Relaxed structures from a DFT study of an O vacancy in amorphous In-Ga-Zn oxide (In:Ga:Zn = 3:1:1)

They can include metastable forms and reference structures, such as a clean host or a free molecule. Learned potentials proposed many of the starting structures, and made any amorphous part.

A periodic cell (Ga14In42O97Zn14, charge +2), relaxed in r2SCAN:
167
Lattice="12.9138 0 0 0 12.9138 0 0 0 12.9138" pbc="T T T"
O 8.178 9.619 0.021
In 4.733 7.454 0.085
In 9.975 10.629 0.216
Ga 9.478 1.287 0.299
O 3.754 12.632 0.275
Ga 5.158 0.922 0.391
O 11.324 1.843 0.406
O 4.072 2.497 0.453
O 1.006 5.921 0.729
In 2.032 2.563 0.914
O 8.385 6.126 0.854
O 11.511 8.577 0.872
In 0.061 12.882 0.859
Zn 2.219 9.063 1.014
O 5.929 5.027 1.093
O 11.25 4.86 1.18
O 1.191 10.924 1.215
O 11.509 11.421 1.269
O 6.733 11.866 1.273
Ga 2.681 5.825 1.442
O 6.083 8.277 1.49
O 6.182 1.655 1.702
O 3.854 10.144 1.735
Ga 11.734 3.098 1.791
In 12.319 6.693 1.784
O 3.319 7.476 1.792
Ga 12.581 9.923 1.783
In 7.307 9.934 2.004
O 1.872 0.684 2.065
O 9.097 0.821 2.068
In 5.152 3.5 2.17
Ga 7.332 0.375 2.333
O 0.591 3.163 2.289
O 3.07 4.252 2.275
O 0.809 8.441 2.301
In 2.955 11.878 2.314
In 7.033 6.472 2.444
O 9.281 10.544 2.469
O 12.105 0.617 2.749
In 10.434 12.296 3.005
In 4.67 8.618 3.092
O 10.817 3.171 3.416
O 8.133 8.127 3.41
O 7.854 4.858 3.512
In 9.831 5.008 3.501
O 11.801 10.134 3.534
O 11.065 6.79 3.573
In 10.107 8.815 3.566
O 0.885 6.077 3.71
O 5.393 6.7 3.673
In 0.844 0.753 3.92
Ga 1.586 7.809 3.852
O 6.129 10.031 3.919
In 1.831 4.078 3.994
O 5.278 3.142 4.13
O 4.055 12.508 4.147
O 7.132 0.37 4.156
O 1.358 11.54 4.294
O 3.224 8.137 4.527
Zn 4.316 1.579 4.65
O 2.366 2.062 4.599
Zn 6.861 3.982 4.915
Ga 0.036 10.337 4.945
In 5.986 11.839 5.021
O 10.049 12.8 4.973
Zn 8.562 1.056 5.304
In 12.291 5.926 5.304
O 0.651 8.622 5.266
In 7.538 9.056 5.344
In 11.451 2.738 5.381
In 4.396 6.499 5.438
O 0.306 3.931 5.509
O 9.616 9.356 5.507
O 3.028 4.804 5.645
O 10.482 4.817 5.618
O 12.832 1.161 5.821
In 2.876 11.556 5.756
O 8.227 2.933 5.914
O 7.598 11.068 6.242
O 5.823 5.076 6.258
O 5.971 8.025 6.324
Zn 1.429 2.282 6.362
In 9.959 11.286 6.447
O 5.092 1.737 6.488
O 12.237 10.9 6.504
O 2.773 9.793 6.778
O 4.78 11.647 6.776
O 0.496 6.598 6.889
Ga 1.666 8.285 6.886
In 4.402 3.743 7.076
Zn 1.874 5.197 7.217
O 3.21 7.152 7.173
Ga 9.575 4.361 7.344
O 2.082 12.768 7.252
O 8.378 0.532 7.397
Zn 6.735 6.44 7.354
In 4.704 9.433 7.429
In 7.029 2.14 7.522
O 10.982 2.821 7.451
In 0.003 12.684 7.591
O 2.746 2.46 7.655
O 8.484 5.839 7.751
O 10.882 12.885 7.844
In 3.936 0.607 7.975
Ga 9.876 1.448 8.291
O 10.122 10.406 8.336
In 7.16 11.767 8.254
Zn 11.971 9.66 8.356
O 0.816 8.674 8.519
O 6.406 9.853 8.526
O 3.37 4.799 8.631
O 10.923 5.181 8.567
O 8.766 2.998 8.659
O 5.842 3.344 8.721
O 5.92 0.49 8.801
O 0.669 4.603 8.797
Ga 3.77 6.628 8.923
Ga 11.993 3.631 8.989
O 5.657 6.532 9.041
In 12.746 6.621 8.951
O 11.158 7.954 9.289
O 4.042 8.652 9.338
O 12.654 11.383 9.286
O 0.188 2.03 9.37
In 2.111 3.101 9.555
In 9.478 6.471 9.558
Zn 9.061 9.633 9.687
Zn 6.482 4.924 9.813
O 2.225 6.825 10.008
O 8.303 11.531 10.017
In 10.523 11.97 9.979
O 3.512 1.421 10.08
O 8.172 8.075 10.139
In 6.068 8.577 10.142
O 10.27 1.173 10.161
In 5.6 1.924 10.338
In 2.176 8.922 10.257
Zn 9.283 3.185 10.595
O 8.25 4.989 10.7
O 11.303 3.635 10.834
Ga 0.492 11.222 10.964
O 2.365 11.414 10.996
O 12.604 6.345 11.133
In 12.144 1.662 11.241
O 10.502 10.103 11.171
O 5.867 3.744 11.38
O 0.488 9.42 11.411
Zn 2.628 0.403 11.49
In 11.62 8.294 11.459
O 5.786 10.332 11.46
O 2.208 3.72 11.572
In 1.577 5.703 11.612
O 10.108 6.819 11.672
O 6.241 7.165 11.702
O 12.243 12.447 11.704
O 6.128 0.58 11.804
In 7.306 11.712 11.919
Zn 4.155 4.064 12.093
Zn 11.16 5.183 12.097
O 3.217 8.808 12.215
In 8.241 7.607 12.31
O 1.119 1.308 12.398
O 8.672 2.744 12.44
In 4.026 10.742 12.364
O 9.215 12.523 12.459
O 3.508 5.784 12.64
In 7.504 4.49 12.69

A periodic cell (Ga14In42O97Zn14, charge +2), relaxed in HSE06:
167
Lattice="12.9138 0 0 0 12.9138 0 0 0 12.9138" pbc="T T T"
O 8.203 9.605 0.015
In 4.72 7.491 0.077
In 9.957 10.668 0.183
Ga 9.467 1.306 0.318
O 3.749 12.629 0.281
Ga 5.136 0.929 0.372
O 11.301 1.87 0.428
O 4.045 2.492 0.464
O 1.031 5.931 0.731
O 8.345 6.13 0.817
O 11.565 8.528 0.846
In 0.063 12.847 0.862
In 2.024 2.535 0.962
Zn 2.233 9.069 1.037
O 11.299 4.88 1.144
O 5.955 4.974 1.113
O 1.179 10.916 1.234
O 11.499 11.383 1.254
O 6.75 11.837 1.255
Ga 2.702 5.822 1.44
O 6.085 8.274 1.488
O 6.156 1.623 1.697
O 3.85 10.144 1.748
Ga 11.732 3.144 1.791
In 12.337 6.681 1.787
O 3.339 7.473 1.79
Ga 12.574 9.892 1.772
In 7.32 9.916 1.984
O 1.867 0.658 2.079
O 9.076 0.811 2.076
In 5.139 3.471 2.161
Ga 7.311 0.346 2.32
O 0.586 3.145 2.313
O 3.064 4.249 2.282
O 0.824 8.431 2.31
In 2.96 11.87 2.314
In 7.033 6.46 2.43
O 9.283 10.522 2.463
O 12.102 0.554 2.737
In 10.414 12.276 2.984
In 4.683 8.611 3.088
O 8.14 8.11 3.406
O 10.855 3.227 3.45
O 7.862 4.886 3.537
O 11.8 10.076 3.524
In 9.819 5.018 3.629
O 11.073 6.769 3.593
In 10.093 8.805 3.577
O 0.9 6.075 3.713
O 5.421 6.717 3.686
In 0.822 0.739 3.91
Ga 1.604 7.803 3.852
O 6.139 10.017 3.907
In 1.846 4.074 4.006
O 7.097 0.316 4.135
O 5.258 3.123 4.108
O 4.037 12.482 4.148
O 1.333 11.541 4.324
O 3.244 8.121 4.516
O 2.348 2.047 4.583
Zn 4.306 1.563 4.654
Zn 6.84 3.957 4.895
Ga 0.03 10.31 4.93
O 10.005 12.717 4.95
In 5.968 11.803 5.019
Zn 8.537 0.999 5.276
In 12.325 5.944 5.297
O 0.678 8.615 5.267
In 7.523 9.047 5.327
In 11.495 2.792 5.418
In 4.409 6.499 5.435
O 0.334 3.962 5.52
O 9.587 9.331 5.507
O 3.045 4.806 5.639
O 10.51 4.836 5.684
O 12.817 1.171 5.799
In 2.865 11.552 5.756
O 8.174 2.852 5.853
O 5.822 5.076 6.258
O 5.978 8.04 6.338
O 7.575 11.055 6.255
Zn 1.46 2.221 6.356
In 9.936 11.25 6.437
O 5.072 1.75 6.493
O 12.218 10.863 6.487
O 2.787 9.79 6.768
O 4.759 11.652 6.76
O 0.489 6.606 6.896
Ga 1.68 8.284 6.892
In 4.407 3.748 7.079
Zn 1.877 5.202 7.208
O 3.214 7.148 7.168
O 2.063 12.793 7.221
O 8.374 0.535 7.428
Ga 9.63 4.406 7.421
Zn 6.741 6.435 7.357
In 4.707 9.443 7.433
In 7.036 2.14 7.497
O 11.02 2.842 7.48
In 12.898 12.633 7.529
O 2.746 2.469 7.664
O 8.509 5.867 7.766
O 10.886 12.894 7.802
In 3.927 0.619 7.966
Ga 9.892 1.457 8.276
O 10.113 10.421 8.336
In 7.159 11.781 8.262
Zn 11.966 9.651 8.367
O 0.831 8.662 8.523
O 6.374 9.892 8.547
O 8.79 3.019 8.628
O 3.379 4.801 8.616
O 10.933 5.199 8.631
O 5.864 3.331 8.708
O 5.899 0.487 8.788
O 0.671 4.628 8.802
Ga 3.783 6.628 8.915
Ga 12.016 3.638 9.033
O 5.661 6.532 9.041
In 12.741 6.627 8.953
O 11.167 7.965 9.293
O 4.04 8.661 9.332
O 12.646 11.401 9.267
O 0.207 2.077 9.443
In 2.116 3.126 9.552
In 9.471 6.505 9.573
Zn 9.062 9.658 9.716
Zn 6.475 4.918 9.815
In 10.528 11.977 9.931
O 2.272 6.819 10.035
O 8.299 11.546 10.025
O 10.294 1.16 10.137
O 3.508 1.432 10.072
O 8.162 8.095 10.136
In 6.059 8.608 10.143
In 5.586 1.924 10.315
In 2.178 8.896 10.257
Zn 9.282 3.203 10.59
O 8.242 4.998 10.703
O 11.288 3.632 10.852
Ga 0.494 11.233 10.939
O 2.357 11.45 10.995
O 12.628 6.371 11.128
O 10.523 10.129 11.162
In 12.135 1.667 11.27
O 5.853 3.731 11.37
O 0.491 9.434 11.365
Zn 2.602 0.435 11.486
O 2.221 3.745 11.549
In 11.629 8.307 11.464
O 5.777 10.357 11.472
In 1.589 5.711 11.623
O 10.108 6.844 11.656
O 6.221 7.221 11.699
O 12.269 12.459 11.71
O 6.104 0.592 11.788
In 7.288 11.74 11.913
Zn 4.147 4.062 12.099
Zn 11.174 5.208 12.082
O 3.212 8.838 12.217
In 8.23 7.608 12.296
In 4.007 10.765 12.337
O 1.107 1.325 12.437
O 8.655 2.743 12.432
O 9.185 12.547 12.473
O 3.532 5.795 12.65
In 7.496 4.478 12.682

A periodic cell (Ga14In42O97Zn14, charge +2), relaxed in r2SCAN:
167
Lattice="12.9138 0 0 0 12.9138 0 0 0 12.9138" pbc="T T T"
O 3.722 12.614 0.288
Ga 5.083 0.951 0.371
O 11.366 1.822 0.442
O 4.06 2.54 0.42
O 8.624 9.754 0.395
Ga 9.498 1.376 0.517
O 1.148 6.036 0.615
O 11.676 8.522 0.727
In 2.018 2.525 0.78
Zn 2.299 8.972 0.946
O 11.322 4.975 1.012
In 0.058 12.832 1.031
O 8.605 6.07 1.104
O 6.013 5.135 1.188
Ga 2.862 5.838 1.223
O 1.095 10.92 1.31
O 6.833 11.841 1.4
O 6.23 8.223 1.46
O 3.609 7.426 1.622
O 6.104 1.617 1.725
Ga 11.824 3.2 1.661
O 3.814 10.14 1.699
O 11.333 11.354 1.685
In 12.443 6.732 1.761
Ga 12.555 9.813 1.845
O 1.852 0.705 2.091
O 0.672 3.306 2.107
In 5.154 3.51 2.126
In 7.322 9.951 2.065
O 3.17 4.365 2.239
O 9.042 0.912 2.272
O 0.97 8.404 2.251
In 2.932 11.876 2.314
Ga 7.272 0.399 2.42
In 7.049 6.535 2.554
In 9.79 5.134 2.829
O 12.163 0.722 2.878
In 4.643 8.644 3.025
O 10.797 3.342 3.163
O 8.309 8.484 3.265
In 10.43 12.56 3.255
O 11.031 6.751 3.539
O 0.778 6.07 3.649
O 11.928 9.648 3.622
O 7.934 5.016 3.66
O 6.023 10.066 3.823
In 1.856 4.16 3.885
Ga 1.52 7.758 3.889
In 0.93 0.779 4.039
O 5.365 3.184 4.092
O 5.868 7.222 4.104
O 3.966 12.53 4.141
O 7.061 0.341 4.243
In 10.129 8.814 4.197
O 3.247 7.827 4.353
O 1.282 11.564 4.362
O 9.674 11.029 4.458
Zn 4.328 1.635 4.634
O 2.403 2.163 4.555
Zn 6.829 4.141 4.976
Ga 0.017 10.322 4.995
O 10.225 0.835 5.051
In 11.341 2.615 5.149
In 5.857 11.794 5.052
In 12.15 5.787 5.224
Zn 8.381 1.274 5.255
O 0.206 3.848 5.267
O 0.815 8.687 5.331
In 7.215 8.766 5.256
O 10.463 4.576 5.588
O 2.989 4.794 5.626
In 4.434 6.556 5.555
In 2.768 11.588 5.852
O 12.906 1.228 5.951
O 9.19 8.324 5.984
O 8.087 3.035 6.109
Zn 1.383 2.576 6.29
O 5.776 5.129 6.338
In 10.109 11.843 6.35
O 6.971 10.611 6.365
O 5.039 1.768 6.463
O 3.069 9.679 6.538
O 12.125 10.888 6.515
O 5.83 7.97 6.669
O 0.384 6.543 6.787
O 4.622 11.837 6.793
Ga 1.851 8.318 6.861
Ga 9.366 4.229 7.021
In 4.349 3.74 7.095
O 8.393 0.391 7.191
Zn 1.855 5.277 7.232
O 3.108 6.991 7.211
In 4.893 9.705 7.52
O 2.048 12.585 7.524
In 6.904 1.95 7.558
O 2.677 2.404 7.619
Zn 6.776 6.495 7.575
O 10.562 2.918 7.81
O 10.924 0.1 7.902
In 0.09 0.199 7.94
Zn 9.459 8.779 7.892
In 3.919 0.604 8.026
O 8.224 5.262 7.962
O 9.493 10.706 8.004
Zn 12.305 9.85 8.217
In 7.411 11.627 8.289
O 1.008 8.766 8.438
Ga 9.708 1.366 8.546
O 10.919 5.47 8.635
O 5.937 0.385 8.746
O 5.721 3.257 8.708
O 3.287 4.763 8.667
O 0.55 4.495 8.771
In 12.664 6.734 8.801
O 11.227 8.335 8.937
Ga 11.754 3.815 9.027
Ga 3.787 6.599 8.972
O 8.084 7.883 8.978
O 6.115 10.245 9.05
O 8.204 2.207 9.302
O 5.636 6.378 9.277
O 4.142 8.542 9.316
O 0.246 1.811 9.406
O 12.57 11.465 9.379
In 2.057 3.053 9.521
In 9.248 6.277 9.591
Zn 6.547 4.696 9.738
In 10.337 11.713 9.765
O 2.157 6.848 9.938
O 3.574 1.449 10.107
In 6.309 8.479 10.057
In 2.295 8.949 10.221
O 8.283 11.859 10.17
O 10.377 0.955 10.317
In 5.857 1.796 10.311
Zn 9.211 2.946 10.807
O 11.22 3.573 10.839
O 8.282 4.81 10.776
O 12.524 6.391 10.997
Ga 0.467 11.164 11.044
O 2.36 11.364 11.005
O 10.511 10.075 11.089
In 12.137 1.514 11.264
In 11.62 8.341 11.325
O 0.545 9.348 11.322
Zn 2.633 0.364 11.396
O 5.923 3.629 11.436
In 1.541 5.727 11.504
O 9.995 6.946 11.536
O 2.14 3.718 11.564
O 6.745 7.261 11.748
O 6.08 0.472 11.86
Zn 4.125 3.988 11.878
Zn 11.136 5.247 11.949
O 5.987 10.102 11.873
In 7.365 11.702 12.009
O 12.213 12.204 12.039
O 3.322 8.805 12.164
O 1.094 1.192 12.357
O 3.675 5.804 12.412
In 4.126 10.748 12.356
O 8.713 2.852 12.724
In 7.479 4.569 12.706
O 9.157 12.652 12.702
In 4.96 7.49 12.818
In 8.526 7.774 12.765
In 10.335 10.973 12.88

A periodic cell (Ga14In42O97Zn14, charge +2), relaxed in HSE06:
167
Lattice="12.9138 0 0 0 12.9138 0 0 0 12.9138" pbc="T T T"
O 3.729 12.613 0.315
Ga 5.072 0.955 0.381
O 11.357 1.839 0.431
O 8.648 9.693 0.417
Ga 9.505 1.365 0.511
O 4.037 2.538 0.45
O 1.154 6.041 0.608
O 11.71 8.499 0.724
In 2.011 2.482 0.811
O 11.333 4.994 0.999
Zn 2.299 8.992 0.969
In 0.065 12.797 1.039
O 8.585 6.056 1.094
O 6.037 5.081 1.214
Ga 2.862 5.845 1.228
O 1.089 10.901 1.338
O 6.868 11.827 1.402
O 6.223 8.201 1.46
Ga 11.828 3.221 1.633
O 3.604 7.438 1.617
O 6.094 1.603 1.734
O 3.814 10.142 1.717
O 11.317 11.325 1.688
In 12.458 6.728 1.766
Ga 12.546 9.793 1.856
In 7.312 9.929 2.04
O 1.842 0.677 2.106
O 0.674 3.311 2.088
In 5.133 3.494 2.138
O 9.044 0.891 2.258
O 3.177 4.393 2.265
O 0.971 8.391 2.271
In 2.947 11.875 2.32
Ga 7.272 0.388 2.419
In 7.039 6.515 2.548
In 9.792 5.145 2.816
O 12.172 0.686 2.871
In 4.643 8.634 3.024
O 10.801 3.359 3.134
O 8.308 8.506 3.274
In 10.431 12.565 3.253
O 11.035 6.728 3.539
O 11.932 9.615 3.638
O 7.956 5.043 3.674
O 0.779 6.065 3.656
O 6.021 10.052 3.81
In 1.858 4.158 3.887
Ga 1.524 7.745 3.903
In 0.923 0.755 4.047
O 5.376 3.162 4.084
O 5.864 7.21 4.089
O 3.966 12.518 4.138
O 7.069 0.308 4.239
In 10.118 8.833 4.204
O 3.255 7.814 4.346
O 1.283 11.558 4.389
O 2.393 2.151 4.533
O 9.721 11.05 4.478
Zn 4.321 1.637 4.656
O 10.225 0.854 5.036
Zn 6.828 4.131 4.963
Ga 0.025 10.304 5
In 5.854 11.777 5.033
In 11.351 2.61 5.1
O 0.203 3.834 5.232
In 12.143 5.759 5.212
In 7.21 8.758 5.24
Zn 8.374 1.247 5.276
O 0.851 8.686 5.35
In 4.433 6.55 5.545
O 10.477 4.535 5.601
O 2.983 4.789 5.624
O 12.904 1.225 5.941
In 2.783 11.597 5.851
O 9.18 8.349 5.976
O 8.066 3.02 6.118
Zn 1.387 2.562 6.27
O 5.757 5.121 6.323
O 6.927 10.588 6.366
In 10.151 11.855 6.356
O 5.04 1.793 6.482
O 3.118 9.701 6.527
O 12.131 10.87 6.511
O 5.836 7.96 6.65
O 0.336 6.506 6.79
O 4.631 11.867 6.775
Ga 1.905 8.36 6.865
Ga 9.341 4.2 7.004
In 4.341 3.749 7.106
O 8.389 0.391 7.198
Zn 1.843 5.296 7.224
O 3.108 6.996 7.196
In 4.941 9.721 7.491
O 2.058 12.599 7.501
In 6.907 1.952 7.588
O 2.672 2.414 7.616
Zn 6.761 6.468 7.558
O 10.948 0.123 7.884
O 10.55 2.951 7.856
O 8.239 5.271 7.945
Zn 9.46 8.797 7.891
In 0.111 0.203 7.96
In 3.92 0.618 8.007
O 9.495 10.733 7.997
Zn 12.337 9.861 8.22
In 7.42 11.637 8.286
O 1.036 8.755 8.432
Ga 9.73 1.371 8.555
O 3.268 4.777 8.646
O 5.717 3.262 8.718
O 10.901 5.539 8.674
O 5.929 0.398 8.752
O 0.518 4.455 8.773
In 12.638 6.775 8.781
O 11.239 8.376 8.933
Ga 11.697 3.898 9.042
Ga 3.789 6.608 8.957
O 8.091 7.897 8.991
O 6.132 10.248 9.035
O 8.227 2.208 9.293
O 5.632 6.382 9.262
O 4.147 8.557 9.296
O 12.566 11.47 9.379
O 0.359 1.685 9.487
In 2.036 3.056 9.508
In 9.204 6.28 9.599
Zn 6.51 4.7 9.772
In 10.338 11.706 9.767
O 2.201 6.852 9.969
In 6.303 8.487 10.029
O 3.571 1.45 10.092
In 2.311 8.938 10.227
O 8.289 11.852 10.162
O 10.406 0.927 10.306
In 5.782 1.803 10.309
Zn 9.194 2.959 10.803
O 11.205 3.574 10.836
O 8.249 4.829 10.801
O 12.539 6.41 10.974
Ga 0.457 11.159 11.041
O 2.349 11.377 11.018
O 10.552 10.099 11.109
In 12.144 1.498 11.268
In 11.624 8.348 11.329
O 0.551 9.345 11.288
Zn 2.58 0.379 11.355
O 5.898 3.62 11.447
O 2.143 3.735 11.534
In 1.541 5.729 11.503
O 9.994 6.959 11.524
O 6.709 7.329 11.738
O 6.071 0.512 11.865
Zn 4.104 3.994 11.904
Zn 11.147 5.268 11.935
O 5.976 10.175 11.872
In 7.346 11.752 11.981
O 12.232 12.205 12.056
O 3.328 8.836 12.169
O 1.089 1.195 12.386
O 3.688 5.814 12.433
In 4.115 10.773 12.354
O 8.702 2.829 12.716
In 7.467 4.516 12.726
In 8.509 7.742 12.748
O 9.151 12.644 12.692
In 4.937 7.519 12.814
In 10.302 10.96 12.898

A periodic cell (Ga14In42O97Zn14, charge +2), relaxed in r2SCAN:
167
Lattice="12.9138 0 0 0 12.9138 0 0 0 12.9138" pbc="T T T"
In 5.061 7.292 0.136
In 4.91 10.672 0.191
O 3.81 12.489 0.201
O 11.237 1.814 0.338
Ga 9.356 1.46 0.442
O 4.064 2.492 0.412
Ga 5.114 0.862 0.456
O 8.77 9.696 0.535
O 1.113 5.925 0.581
O 11.7 8.371 0.628
In 1.995 2.499 0.734
O 11.336 4.815 1.042
Zn 2.424 9.07 0.992
In 0.072 12.726 0.959
O 5.978 5.231 1.238
O 8.611 6.06 1.173
O 1.128 10.821 1.212
O 6.458 11.778 1.24
Ga 2.775 5.857 1.32
O 6.215 8.406 1.58
O 11.376 11.292 1.634
In 12.446 6.632 1.736
Ga 12.571 9.693 1.693
Ga 11.799 2.953 1.751
O 3.654 7.368 1.775
O 6.04 1.536 1.858
O 1.865 0.649 2.001
O 3.835 10.177 2.015
O 1.066 8.316 2.132
O 8.918 1.113 2.174
O 0.67 3.138 2.184
In 5.171 3.499 2.157
O 3.146 4.318 2.228
In 7.516 10.082 2.187
Ga 7.282 0.226 2.509
In 2.75 11.8 2.546
In 7.106 6.615 2.641
O 12.048 0.797 2.675
In 9.779 4.989 2.796
In 4.673 8.63 3.184
O 8.371 11.678 3.187
In 10.3 12.568 3.168
O 10.832 3.278 3.27
O 8.358 8.429 3.338
O 12.01 9.284 3.414
O 11.044 6.593 3.481
O 0.848 6.066 3.623
O 7.931 5.018 3.672
In 0.818 0.968 3.846
In 1.908 4.128 3.925
Ga 1.442 7.849 3.883
O 6.064 10.016 4.027
O 1.107 11.647 4.058
O 5.293 3.348 4.172
O 5.854 7.172 4.194
In 10.257 8.557 4.156
O 6.636 0.609 4.328
O 2.465 2.114 4.542
O 3.166 7.953 4.496
O 3.837 12.367 4.461
Zn 4.492 1.613 4.674
O 10.761 11.003 4.703
Ga 12.605 10.471 4.813
O 9.968 0.839 4.969
Zn 6.811 4.276 5.048
In 12.203 5.682 5.131
In 5.866 11.764 5.1
Zn 8.168 1.434 5.192
In 11.211 2.567 5.314
O 0.258 3.787 5.302
O 0.643 8.76 5.282
In 7.36 8.841 5.296
O 10.471 4.614 5.612
In 4.356 6.586 5.587
O 2.972 4.884 5.688
O 12.85 1.197 5.83
In 2.269 11.59 5.852
O 9.268 8.234 5.969
O 8.057 3.173 6.165
O 7.695 10.905 6.232
Zn 1.419 2.396 6.268
In 9.714 11.831 6.28
O 5.729 5.252 6.455
O 0.109 11.156 6.511
O 5.035 1.807 6.577
O 0.43 6.486 6.71
O 5.947 8.184 6.698
O 2.694 9.844 6.756
Ga 1.586 8.303 6.861
In 4.311 3.812 7.12
O 5.1 11.507 7.103
O 8.251 0.509 7.219
Ga 9.49 4.384 7.159
Zn 1.712 5.098 7.225
O 3.264 7.372 7.331
In 4.524 9.456 7.474
O 2.114 12.835 7.464
O 10.617 2.78 7.622
Zn 6.768 6.648 7.639
O 10.801 0.022 7.706
In 6.923 2.181 7.664
O 2.647 2.543 7.665
In 12.903 0.095 7.773
O 10.362 10.365 7.784
Zn 9.46 8.703 7.883
O 8.224 5.438 7.973
Zn 12.326 9.976 7.962
In 3.902 0.681 8.069
In 7.003 11.874 8.063
O 0.592 8.536 8.397
Ga 9.695 1.317 8.479
O 10.797 5.176 8.532
O 3.17 4.878 8.665
In 12.463 6.612 8.687
O 5.654 3.413 8.79
O 0.507 4.494 8.752
O 5.858 0.557 8.902
Ga 11.797 3.576 8.966
Ga 3.745 6.591 8.991
O 7.956 8.042 9.005
O 10.834 7.86 9.149
O 8.33 2.353 9.238
O 0.06 1.861 9.29
O 5.561 6.582 9.345
O 12.534 11.492 9.298
O 4.511 9.236 9.504
In 1.941 3.009 9.584
In 9.303 6.394 9.618
In 10.348 11.552 9.574
O 8.182 11.513 9.696
Zn 6.484 4.881 9.786
O 10.329 0.711 10.187
O 3.459 1.458 10.157
O 2.544 7.233 10.208
In 6.369 8.542 10.266
In 5.573 2.01 10.422
In 2.654 9.297 10.587
Zn 9.158 3.172 10.745
O 2.209 11.386 10.742
O 11.178 3.477 10.785
O 8.208 4.968 10.751
O 12.586 6.299 10.895
Ga 0.384 11.113 10.933
O 10.521 10.038 11.055
In 12.022 1.398 11.227
In 11.674 8.265 11.28
O 0.598 9.317 11.315
Zn 2.704 0.169 11.501
O 2.114 3.801 11.535
O 5.845 3.841 11.467
In 1.623 5.87 11.459
O 10.081 6.817 11.64
O 6.274 10.265 11.582
In 7.424 11.976 11.595
O 6.17 0.698 11.869
O 6.831 7.269 11.923
Zn 4.049 4.031 11.999
Zn 11.243 5.125 11.976
O 12.171 12.168 11.986
O 1.067 1.165 12.296
O 3.726 9.005 12.422
O 3.629 5.837 12.512
O 8.614 2.946 12.618
O 9.08 12.679 12.596
In 7.455 4.707 12.712
In 10.308 11.008 12.831
In 8.718 7.767 12.862
